Relaxed structures from a DFT study of Cl at the coincidence interface of Rh(111) with N-terminated WC-type TaN(0001)

They can include metastable forms and reference structures, such as a clean host or a free molecule. Learned potentials proposed many of the starting structures, and made any amorphous part.

A periodic cell (ClN52Rh95Ta39), relaxed in r2SCAN with the first 42 atoms held:
187
Lattice="10.7495 0 0 -5.3747 9.3093 0 -5.3747 3.1031 22.7178" pbc="T T T"
Ta 5.364 3.093 19.242
Ta -2.479 3.802 19.221
Ta 3.282 5.258 19.212
Ta -4.564 5.951 19.209
Ta -1.654 6.655 19.212
Ta 1.223 7.398 19.221
Ta -6.622 8.13 19.209
Ta -3.706 8.823 19.209
Ta -0.821 9.541 19.242
Ta -8.687 10.27 19.242
Ta -5.771 10.991 19.212
Ta -2.888 11.704 19.221
Ta 0.41 4.532 19.253
N -2.947 5.473 20.343
N 2.905 6.968 20.343
N -4.964 7.635 20.312
N -4.101 10.463 20.343
N -0.821 3.292 20.441
N 2.099 4.085 20.441
N -5.826 4.811 20.35
N -0.047 6.218 20.441
N -2.087 8.3 20.35
N 0.832 9.041 20.45
N -6.979 9.793 20.35
N -1.27 11.221 20.45
N -9.081 11.952 20.45
Rh 0.444 7.637 22.11
Rh -7.671 12.317 22.11
Rh -2.291 12.259 22.11
Rh 1.814 5.198 22.228
Rh -6.22 5.251 22.236
Rh -3.533 5.37 22.234
Rh -0.868 5.414 22.228
Rh -7.641 7.527 22.234
Rh -2.272 7.739 22.236
Rh -9.038 9.901 22.182
Rh -6.401 9.914 22.236
Rh -3.719 10.006 22.234
Rh -0.965 10.03 22.182
Rh -10.265 12.283 22.182
Rh -5.089 12.293 22.228
Rh -4.964 7.635 22.28
Rh 0.448 1.441 1.687
Rh 5.787 1.44 1.688
Rh 8.493 1.426 1.684
Rh 3.125 1.459 1.665
Rh 7.133 3.742 1.671
Rh -0.919 3.754 1.701
Rh 1.764 3.786 1.7
Rh 4.448 3.795 1.679
Rh -2.293 6.065 1.687
Rh 0.395 6.09 1.701
Rh 3.084 6.127 1.687
Rh 5.773 6.087 1.655
Rh -3.6 8.416 1.653
Rh -0.953 8.411 1.681
Rh 1.733 8.432 1.669
Rh 4.442 8.442 1.652
Rh -0.931 0.673 3.857
Rh 1.766 0.677 3.852
Rh 4.45 0.68 3.862
Rh 7.128 0.675 3.859
Rh -2.279 3.001 3.87
Rh 0.417 2.998 3.878
Rh 3.111 3.004 3.868
Rh 5.794 3.002 3.856
Rh -3.621 5.333 3.867
Rh -0.937 5.331 3.88
Rh 1.764 5.335 3.879
Rh 4.455 5.329 3.858
Rh -4.958 7.66 3.85
Rh -2.275 7.664 3.859
Rh 0.413 7.662 3.868
Rh 3.106 7.662 3.862
Rh -3.615 6.885 6.045
Rh 4.441 6.894 6.033
Rh -4.947 9.226 6.039
Rh -2.259 9.221 6.046
Rh 3.099 9.233 6.049
Rh -0.931 2.244 6.056
Rh 1.771 2.243 6.055
Rh 4.448 2.234 6.066
Rh 7.128 2.24 6.074
Rh -2.279 4.557 6.066
Rh 0.414 4.566 6.061
Rh 3.099 4.567 6.067
Rh 5.781 4.558 6.063
Rh -0.926 6.888 6.056
Rh 1.755 6.898 6.062
Rh 0.417 9.22 6.071
Rh 0.391 1.486 8.223
Rh 5.784 1.472 8.245
Rh 3.122 6.054 8.239
Rh 5.813 6.109 8.225
Rh -2.254 6.16 8.238
Rh -3.591 8.462 8.21
Rh 1.735 8.484 8.246
Rh 4.497 8.493 8.163
Rh 3.091 1.46 8.259
Rh 8.446 1.498 8.271
Rh 4.454 3.747 8.261
Rh -0.964 3.833 8.252
Rh 1.745 3.763 8.258
Rh 7.13 3.812 8.269
Rh 0.451 6.141 8.265
Rh -0.906 8.469 8.264
Cl 3.432 7.646 10.043
Rh 0.285 3.028 10.404
Rh 4.531 5.232 10.426
Rh -3.55 5.415 10.435
Rh -0.868 5.484 10.428
Rh -4.889 7.673 10.386
Rh -2.275 7.766 10.411
Rh -3.706 10.024 10.405
Rh -6.356 10.074 10.424
Rh 3.015 2.965 10.539
Rh 5.825 3.016 10.47
Rh -2.29 3.131 10.549
Rh 1.774 5.222 10.457
Rh 0.473 7.695 10.534
Rh 1.721 10.027 10.483
Rh -0.965 10.051 10.482
N 4.115 1.891 12.205
N 7.04 2.605 12.192
N -0.814 3.275 12.228
N 2.112 4.06 12.23
N -0.062 6.21 12.237
N 0.826 9.014 12.188
N 4.921 4.793 12.314
N -2.95 5.462 12.32
N -2.107 8.279 12.316
N -6.977 9.736 12.294
N -4.105 10.431 12.314
N 2.904 6.926 12.394
N -4.977 7.632 12.351
Ta 2.485 2.37 13.431
Ta 5.371 3.072 13.412
Ta -2.481 3.776 13.434
Ta 0.411 4.516 13.407
Ta -4.576 5.937 13.448
Ta 1.227 7.369 13.432
Ta -0.824 9.522 13.409
Ta 2.064 10.24 13.409
Ta -5.786 10.969 13.431
Ta 3.273 5.241 13.461
Ta -1.661 6.63 13.45
Ta -6.656 8.089 13.466
Ta -3.709 8.803 13.457
N -3.726 2.599 14.903
N -0.825 3.321 14.916
N 2.055 4.045 14.924
N 4.951 4.751 14.935
N -2.901 5.45 14.935
N -0.012 6.178 14.923
N -4.967 7.617 14.947
N -2.061 8.336 14.931
N 0.814 9.057 14.904
N -7.046 9.783 14.931
N -4.125 10.494 14.93
N -1.238 11.205 14.902
N 2.865 6.911 14.981
Ta 2.48 2.376 16.328
Ta 5.37 3.087 16.328
Ta -2.485 3.798 16.329
Ta 0.407 4.519 16.331
Ta 3.295 5.239 16.34
Ta -4.555 5.946 16.331
Ta -1.658 6.661 16.331
Ta 1.226 7.388 16.336
Ta -6.626 8.108 16.337
Ta -3.719 8.818 16.33
Ta -0.829 9.536 16.327
Ta 2.058 10.252 16.328
Ta -5.789 10.97 16.327
N -0.822 3.33 17.742
N 2.057 4.054 17.745
N 4.952 4.755 17.732
N -2.901 5.458 17.724
N -0.011 6.186 17.744
N 2.872 6.925 17.73
N -4.965 7.628 17.718
N -2.061 8.342 17.73
N -7.036 9.789 17.731
N -4.12 10.501 17.723
N -3.725 2.608 17.752
N 0.815 9.066 17.753
N -1.238 11.213 17.751

A periodic cell (ClN52Rh95Ta39), relaxed in r2SCAN with the first 42 atoms held:
187
Lattice="10.7495 0 0 -5.3747 9.3093 0 -5.3747 3.1031 22.7178" pbc="T T T"
Ta 5.364 3.093 19.242
Ta -2.479 3.802 19.221
Ta 3.282 5.258 19.212
Ta -4.564 5.951 19.209
Ta -1.654 6.655 19.212
Ta 1.223 7.398 19.221
Ta -6.622 8.13 19.209
Ta -3.706 8.823 19.209
Ta -0.821 9.541 19.242
Ta -8.687 10.27 19.242
Ta -5.771 10.991 19.212
Ta -2.888 11.704 19.221
Ta 0.41 4.532 19.253
N -2.947 5.473 20.343
N 2.905 6.968 20.343
N -4.964 7.635 20.312
N -4.101 10.463 20.343
N -0.821 3.292 20.441
N 2.099 4.085 20.441
N -5.826 4.811 20.35
N -0.047 6.218 20.441
N -2.087 8.3 20.35
N 0.832 9.041 20.45
N -6.979 9.793 20.35
N -1.27 11.221 20.45
N -9.081 11.952 20.45
Rh 0.444 7.637 22.11
Rh -7.671 12.317 22.11
Rh -2.291 12.259 22.11
Rh 1.814 5.198 22.228
Rh -6.22 5.251 22.236
Rh -3.533 5.37 22.234
Rh -0.868 5.414 22.228
Rh -7.641 7.527 22.234
Rh -2.272 7.739 22.236
Rh -9.038 9.901 22.182
Rh -6.401 9.914 22.236
Rh -3.719 10.006 22.234
Rh -0.965 10.03 22.182
Rh -10.265 12.283 22.182
Rh -5.089 12.293 22.228
Rh -4.964 7.635 22.28
Rh -3.612 8.4 1.647
Rh 0.44 1.425 1.691
Rh 3.112 1.443 1.666
Rh 5.776 1.429 1.684
Rh 8.48 1.413 1.685
Rh -0.928 3.748 1.703
Rh 7.123 3.73 1.67
Rh 1.754 3.775 1.7
Rh 4.435 3.781 1.682
Rh -2.304 6.054 1.683
Rh 0.386 6.08 1.698
Rh 3.074 6.113 1.687
Rh 5.762 6.071 1.653
Rh -0.963 8.398 1.68
Rh 1.724 8.418 1.668
Rh 4.431 8.428 1.651
Rh 1.736 0.649 3.849
Rh 4.428 0.657 3.848
Rh 7.121 0.653 3.846
Rh -4.978 7.633 3.849
Rh -0.949 0.642 3.856
Rh -2.293 2.977 3.871
Rh 0.401 2.975 3.881
Rh 3.093 2.978 3.868
Rh 5.778 2.979 3.857
Rh -3.639 5.31 3.866
Rh -0.951 5.307 3.869
Rh 1.749 5.313 3.881
Rh 4.439 5.306 3.861
Rh -2.293 7.639 3.855
Rh 0.399 7.641 3.869
Rh 3.092 7.635 3.865
Rh 4.418 6.862 6.044
Rh -4.973 9.19 6.04
Rh -2.303 9.179 6.013
Rh 0.408 9.191 6.026
Rh -0.946 2.211 6.053
Rh 1.742 2.206 6.054
Rh 4.426 2.185 6.07
Rh 7.122 2.206 6.063
Rh -2.291 4.525 6.055
Rh 0.394 4.535 6.053
Rh 3.08 4.528 6.055
Rh 5.761 4.52 6.064
Rh -3.624 6.849 6.054
Rh -0.948 6.856 6.053
Rh 1.715 6.873 6.075
Rh 3.084 9.199 6.057
Rh 0.341 1.417 8.236
Rh 5.835 1.477 8.23
Rh -0.984 3.787 8.241
Rh 3.1 6.047 8.236
Rh -2.284 6.112 8.219
Rh 0.427 6.084 8.236
Rh 5.771 6.073 8.232
Rh -3.698 8.393 8.226
Rh 4.414 8.397 8.233
Rh 3.009 1.444 8.255
Rh 8.442 1.441 8.263
Rh 1.73 3.7 8.25
Rh 4.423 3.737 8.274
Rh 7.101 3.768 8.266
Rh 1.791 8.381 8.287
Cl -0.904 8.918 8.603
Rh -0.909 5.409 10.349
Rh 0.25 2.973 10.415
Rh 1.773 5.206 10.384
Rh 4.472 5.246 10.424
Rh -3.585 5.373 10.424
Rh 3.137 7.536 10.444
Rh -4.99 7.623 10.392
Rh -6.403 9.929 10.418
Rh -3.74 9.959 10.425
Rh 5.804 2.998 10.492
Rh -2.327 3.062 10.534
Rh -2.315 7.671 10.469
Rh 1.722 9.918 10.492
Rh 2.969 2.949 10.567
Rh 0.545 7.525 10.64
Rh -0.984 9.99 10.638
N 4.131 1.917 12.229
N 7.048 2.625 12.194
N -0.804 3.283 12.22
N 2.129 4.075 12.216
N -0.044 6.237 12.231
N 0.836 9.057 12.22
N 4.941 4.826 12.304
N -2.947 5.477 12.311
N 2.937 6.966 12.329
N -2.101 8.317 12.318
N -6.966 9.78 12.309
N -4.091 10.458 12.318
N -4.965 7.633 12.355
Ta 2.495 2.399 13.445
Ta 5.379 3.101 13.421
Ta -2.464 3.8 13.425
Ta 0.419 4.535 13.395
Ta 3.288 5.253 13.448
Ta -1.648 6.656 13.445
Ta 1.231 7.397 13.443
Ta -0.816 9.541 13.436
Ta 2.075 10.272 13.419
Ta -5.759 10.996 13.444
Ta -4.551 5.95 13.455
Ta -6.616 8.137 13.461
Ta -3.702 8.826 13.463
N -3.716 2.616 14.904
N -0.813 3.342 14.913
N 2.064 4.064 14.917
N 4.959 4.76 14.93
N -2.89 5.468 14.933
N -0.002 6.198 14.918
N 2.877 6.931 14.94
N -4.959 7.637 14.948
N -2.054 8.352 14.936
N 0.823 9.073 14.912
N -7.032 9.796 14.933
N -4.113 10.512 14.939
N -1.229 11.222 14.915
Ta 2.487 2.389 16.333
Ta 5.377 3.098 16.332
Ta -2.477 3.811 16.327
Ta 0.415 4.533 16.328
Ta 3.302 5.252 16.331
Ta -4.549 5.957 16.331
Ta -1.652 6.673 16.33
Ta 1.235 7.399 16.333
Ta -6.619 8.119 16.333
Ta -3.712 8.83 16.334
Ta -0.823 9.548 16.337
Ta 2.066 10.264 16.331
Ta -5.781 10.983 16.33
N -0.817 3.339 17.741
N 2.061 4.065 17.742
N 4.954 4.764 17.73
N -2.897 5.465 17.722
N -0.006 6.194 17.742
N 2.878 6.931 17.725
N -4.962 7.635 17.718
N -2.057 8.348 17.732
N -7.032 9.794 17.73
N -4.116 10.508 17.725
N -3.72 2.616 17.752
N 0.821 9.071 17.754
N -1.234 11.221 17.754

A periodic cell (ClN52Rh95Ta39), relaxed in r2SCAN with the first 42 atoms held:
187
Lattice="10.7495 0 0 -5.3747 9.3093 0 -5.3747 3.1031 22.7178" pbc="T T T"
Ta 5.364 3.093 19.242
Ta -2.479 3.802 19.221
Ta 3.282 5.258 19.212
Ta -4.564 5.951 19.209
Ta -1.654 6.655 19.212
Ta 1.223 7.398 19.221
Ta -6.622 8.13 19.209
Ta -3.706 8.823 19.209
Ta -0.821 9.541 19.242
Ta -8.687 10.27 19.242
Ta -5.771 10.991 19.212
Ta -2.888 11.704 19.221
Ta 0.41 4.532 19.253
N -2.947 5.473 20.343
N 2.905 6.968 20.343
N -4.964 7.635 20.312
N -4.101 10.463 20.343
N -0.821 3.292 20.441
N 2.099 4.085 20.441
N -5.826 4.811 20.35
N -0.047 6.218 20.441
N -2.087 8.3 20.35
N 0.832 9.041 20.45
N -6.979 9.793 20.35
N -1.27 11.221 20.45
N -9.081 11.952 20.45
Rh 0.444 7.637 22.11
Rh -7.671 12.317 22.11
Rh -2.291 12.259 22.11
Rh 1.814 5.198 22.228
Rh -6.22 5.251 22.236
Rh -3.533 5.37 22.234
Rh -0.868 5.414 22.228
Rh -7.641 7.527 22.234
Rh -2.272 7.739 22.236
Rh -9.038 9.901 22.182
Rh -6.401 9.914 22.236
Rh -3.719 10.006 22.234
Rh -0.965 10.03 22.182
Rh -10.265 12.283 22.182
Rh -5.089 12.293 22.228
Rh -4.964 7.635 22.28
Rh 0.443 1.426 1.688
Rh 3.117 1.442 1.67
Rh 5.784 1.429 1.68
Rh 8.492 1.415 1.681
Rh -0.922 3.743 1.7
Rh 7.129 3.73 1.67
Rh 1.759 3.772 1.7
Rh 4.442 3.78 1.681
Rh -2.297 6.054 1.687
Rh 0.392 6.078 1.7
Rh 3.082 6.112 1.688
Rh 5.768 6.072 1.651
Rh -3.604 8.401 1.651
Rh -0.956 8.398 1.681
Rh 1.73 8.421 1.671
Rh 4.439 8.429 1.651
Rh -4.965 7.635 3.846
Rh -0.94 0.646 3.857
Rh 1.756 0.647 3.863
Rh 4.441 0.658 3.857
Rh 7.123 0.65 3.858
Rh -2.285 2.975 3.866
Rh 0.411 2.973 3.876
Rh 3.104 2.976 3.867
Rh 5.789 2.976 3.857
Rh -3.628 5.307 3.863
Rh -0.941 5.309 3.876
Rh 1.758 5.312 3.876
Rh 4.448 5.306 3.858
Rh -2.28 7.642 3.858
Rh 0.409 7.643 3.866
Rh 3.1 7.639 3.862
Rh 0.408 4.531 6.05
Rh -3.622 6.849 6.035
Rh 4.432 6.864 6.036
Rh -4.959 9.191 6.036
Rh -0.937 2.207 6.052
Rh 1.761 2.206 6.058
Rh 4.443 2.199 6.067
Rh 7.12 2.203 6.067
Rh -2.283 4.522 6.058
Rh 3.093 4.529 6.052
Rh 5.773 4.527 6.066
Rh -0.932 6.858 6.052
Rh 1.746 6.866 6.057
Rh -2.271 9.181 6.066
Rh 0.411 9.193 6.066
Rh 3.098 9.196 6.067
Rh 0.369 1.433 8.234
Rh 1.741 3.716 8.235
Rh -0.967 3.784 8.235
Rh 5.782 6.034 8.202
Rh -2.257 6.113 8.232
Rh 0.449 6.095 8.234
Rh 3.109 6.051 8.235
Rh -3.581 8.434 8.203
Rh 4.396 8.436 8.206
Rh 3.089 1.426 8.264
Rh 5.782 1.429 8.252
Rh 8.432 1.448 8.26
Rh 4.441 3.715 8.259
Rh 7.126 3.762 8.263
Rh -0.9 8.435 8.259
Rh 1.757 8.407 8.263
Cl -4.941 7.623 10.049
Rh 0.271 3.002 10.398
Rh 1.8 5.179 10.395
Rh 4.433 5.183 10.44
Rh -3.528 5.351 10.417
Rh -0.849 5.411 10.396
Rh 3.084 7.532 10.418
Rh -2.166 7.694 10.439
Rh -6.418 10.027 10.438
Rh -3.712 10.023 10.416
Rh 3.014 2.921 10.531
Rh 5.846 2.978 10.479
Rh -2.295 3.08 10.533
Rh 0.496 7.594 10.532
Rh 1.715 9.905 10.482
Rh -0.969 10.022 10.48
N 4.116 1.908 12.202
N 7.034 2.635 12.201
N -0.814 3.281 12.224
N 2.105 4.099 12.224
N -0.062 6.219 12.224
N 0.829 9.054 12.203
N 4.951 4.813 12.306
N -2.978 5.469 12.319
N 2.914 6.997 12.318
N -2.102 8.327 12.306
N -6.993 9.77 12.306
N -4.083 10.44 12.319
N -4.966 7.636 12.443
Ta 2.486 2.405 13.426
Ta 5.362 3.095 13.413
Ta -2.47 3.798 13.426
Ta 0.41 4.533 13.406
Ta 3.289 5.269 13.436
Ta -1.668 6.658 13.436
Ta 1.214 7.394 13.426
Ta -0.82 9.54 13.414
Ta 2.063 10.273 13.414
Ta -5.766 10.98 13.437
Ta -4.569 5.972 13.475
Ta -6.605 8.125 13.474
Ta -3.721 8.811 13.474
N -3.723 2.617 14.9
N -0.82 3.337 14.912
N 2.06 4.065 14.912
N 4.948 4.761 14.934
N -2.895 5.469 14.938
N -0.01 6.195 14.912
N 2.873 6.926 14.937
N -2.057 8.348 14.934
N 0.818 9.07 14.901
N -7.036 9.797 14.934
N -4.123 10.512 14.938
N -1.24 11.22 14.9
N -4.965 7.635 15.005
Ta 2.482 2.389 16.327
Ta 5.37 3.097 16.328
Ta -2.482 3.81 16.327
Ta 0.41 4.532 16.328
Ta 3.296 5.25 16.329
Ta -4.554 5.956 16.343
Ta -1.655 6.672 16.329
Ta 1.23 7.398 16.327
Ta -6.624 8.119 16.343
Ta -3.716 8.831 16.343
Ta -0.827 9.546 16.328
Ta 2.061 10.263 16.328
Ta -5.786 10.983 16.329
N -0.82 3.338 17.742
N 2.059 4.064 17.741
N 4.949 4.76 17.732
N -2.897 5.464 17.725
N -0.008 6.194 17.742
N 2.871 6.93 17.725
N -4.964 7.635 17.726
N -2.057 8.348 17.732
N -7.036 9.796 17.732
N -4.118 10.511 17.725
N -3.724 2.615 17.751
N 0.817 9.071 17.751
N -1.237 11.22 17.751

A periodic cell (ClN52Rh95Ta39), relaxed in r2SCAN with the first 42 atoms held:
187
Lattice="10.7495 0 0 -5.3747 9.3093 0 -5.3747 3.1031 22.7178" pbc="T T T"
Ta 5.364 3.093 19.242
Ta -2.479 3.802 19.221
Ta 3.282 5.258 19.212
Ta -4.564 5.951 19.209
Ta -1.654 6.655 19.212
Ta 1.223 7.398 19.221
Ta -6.622 8.13 19.209
Ta -3.706 8.823 19.209
Ta -0.821 9.541 19.242
Ta -8.687 10.27 19.242
Ta -5.771 10.991 19.212
Ta -2.888 11.704 19.221
Ta 0.41 4.532 19.253
N -2.947 5.473 20.343
N 2.905 6.968 20.343
N -4.964 7.635 20.312
N -4.101 10.463 20.343
N -0.821 3.292 20.441
N 2.099 4.085 20.441
N -5.826 4.811 20.35
N -0.047 6.218 20.441
N -2.087 8.3 20.35
N 0.832 9.041 20.45
N -6.979 9.793 20.35
N -1.27 11.221 20.45
N -9.081 11.952 20.45
Rh 0.444 7.637 22.11
Rh -7.671 12.317 22.11
Rh -2.291 12.259 22.11
Rh 1.814 5.198 22.228
Rh -6.22 5.251 22.236
Rh -3.533 5.37 22.234
Rh -0.868 5.414 22.228
Rh -7.641 7.527 22.234
Rh -2.272 7.739 22.236
Rh -9.038 9.901 22.182
Rh -6.401 9.914 22.236
Rh -3.719 10.006 22.234
Rh -0.965 10.03 22.182
Rh -10.265 12.283 22.182
Rh -5.089 12.293 22.228
Rh -4.964 7.635 22.28
Rh 0.444 1.428 1.685
Rh 3.118 1.445 1.666
Rh 5.784 1.429 1.688
Rh 8.491 1.417 1.681
Rh -0.916 3.742 1.707
Rh 7.126 3.73 1.674
Rh 1.761 3.777 1.7
Rh 4.441 3.785 1.679
Rh -2.296 6.052 1.685
Rh 0.393 6.082 1.702
Rh 3.08 6.116 1.689
Rh 5.769 6.075 1.652
Rh -3.605 8.403 1.65
Rh -0.954 8.399 1.68
Rh 1.73 8.423 1.674
Rh 4.437 8.431 1.654
Rh 1.751 0.652 3.85
Rh -0.942 0.65 3.859
Rh 4.446 0.663 3.852
Rh 7.126 0.655 3.864
Rh -2.285 2.983 3.871
Rh 0.408 2.983 3.871
Rh 3.107 2.981 3.866
Rh 5.794 2.986 3.852
Rh -3.626 5.317 3.864
Rh -0.94 5.318 3.879
Rh 1.763 5.32 3.884
Rh 4.447 5.313 3.862
Rh -4.968 7.638 3.851
Rh -2.28 7.648 3.858
Rh 0.413 7.648 3.876
Rh 3.102 7.642 3.871
Rh -0.944 2.221 6.048
Rh 1.731 2.236 6.031
Rh 4.476 2.232 6.049
Rh -3.627 6.836 6.034
Rh -4.968 9.206 6.044
Rh -2.271 9.176 6
Rh 7.133 2.218 6.075
Rh -2.283 4.527 6.067
Rh 0.411 4.538 6.058
Rh 3.097 4.517 6.081
Rh 5.776 4.531 6.063
Rh -0.93 6.85 6.053
Rh 1.749 6.874 6.069
Rh 4.432 6.87 6.051
Rh 0.416 9.206 6.093
Rh 3.095 9.203 6.069
Cl -2.333 10.257 8.139
Rh 0.307 1.447 8.235
Rh 3.12 6.045 8.248
Rh -2.261 6.105 8.237
Rh 5.785 6.081 8.235
Rh -3.695 8.349 8.239
Rh 4.419 8.401 8.242
Rh 5.833 1.446 8.27
Rh 8.44 1.448 8.277
Rh 1.742 3.733 8.256
Rh 4.437 3.723 8.279
Rh -0.961 3.792 8.253
Rh 7.119 3.78 8.276
Rh 0.448 6.108 8.254
Rh -0.839 8.39 8.312
Rh 1.788 8.409 8.288
Rh 0.31 2.982 10.386
Rh 1.821 5.2 10.413
Rh 4.509 5.259 10.425
Rh -3.559 5.394 10.434
Rh -0.865 5.424 10.412
Rh -4.969 7.643 10.396
Rh 3.142 7.55 10.438
Rh -2.266 7.726 10.43
Rh -6.381 9.943 10.429
Rh 5.827 2.988 10.463
Rh 1.738 9.931 10.502
Rh -3.71 9.989 10.461
Rh 3.066 2.952 10.594
Rh -2.282 3.09 10.57
Rh 0.511 7.607 10.579
Rh -0.946 10 10.553
N 4.114 1.925 12.206
N 7.04 2.623 12.198
N -0.832 3.276 12.219
N 2.105 4.088 12.226
N -0.058 6.227 12.224
N 0.847 9.043 12.214
N 4.933 4.818 12.308
N -2.951 5.48 12.319
N 2.911 6.964 12.32
N -2.111 8.302 12.314
N -6.974 9.772 12.307
N -4.106 10.464 12.319
N -4.966 7.636 12.357
Ta 2.487 2.399 13.44
Ta 5.368 3.097 13.418
Ta -2.48 3.799 13.433
Ta 0.405 4.527 13.393
Ta 1.218 7.392 13.438
Ta -0.821 9.539 13.413
Ta 2.068 10.269 13.419
Ta -5.773 10.99 13.445
Ta 3.28 5.256 13.451
Ta -4.566 5.949 13.456
Ta -1.654 6.654 13.451
Ta -6.626 8.127 13.46
Ta -3.706 8.825 13.461
N -3.724 2.613 14.906
N -0.822 3.338 14.916
N 2.057 4.061 14.917
N 4.952 4.76 14.931
N -2.898 5.464 14.936
N -0.009 6.193 14.917
N 2.871 6.928 14.938
N -4.965 7.633 14.947
N -2.057 8.351 14.93
N 0.814 9.071 14.907
N -7.038 9.792 14.931
N -4.119 10.508 14.936
N -1.235 11.217 14.906
Ta 2.482 2.387 16.33
Ta 5.372 3.096 16.33
Ta -2.483 3.808 16.329
Ta 0.409 4.531 16.328
Ta 3.296 5.25 16.331
Ta -4.554 5.956 16.331
Ta -1.656 6.671 16.33
Ta 1.23 7.397 16.331
Ta -6.624 8.117 16.333
Ta -3.717 8.829 16.332
Ta -0.827 9.546 16.33
Ta 2.061 10.261 16.33
Ta -5.786 10.981 16.33
N -0.82 3.338 17.741
N 2.058 4.063 17.742
N 4.951 4.762 17.73
N -2.9 5.465 17.724
N -0.008 6.193 17.742
N 2.874 6.93 17.724
N -4.964 7.634 17.717
N -2.06 8.348 17.73
N -7.035 9.793 17.73
N -4.119 10.507 17.724
N -3.724 2.614 17.752
N 0.817 9.07 17.752
N -1.237 11.219 17.752
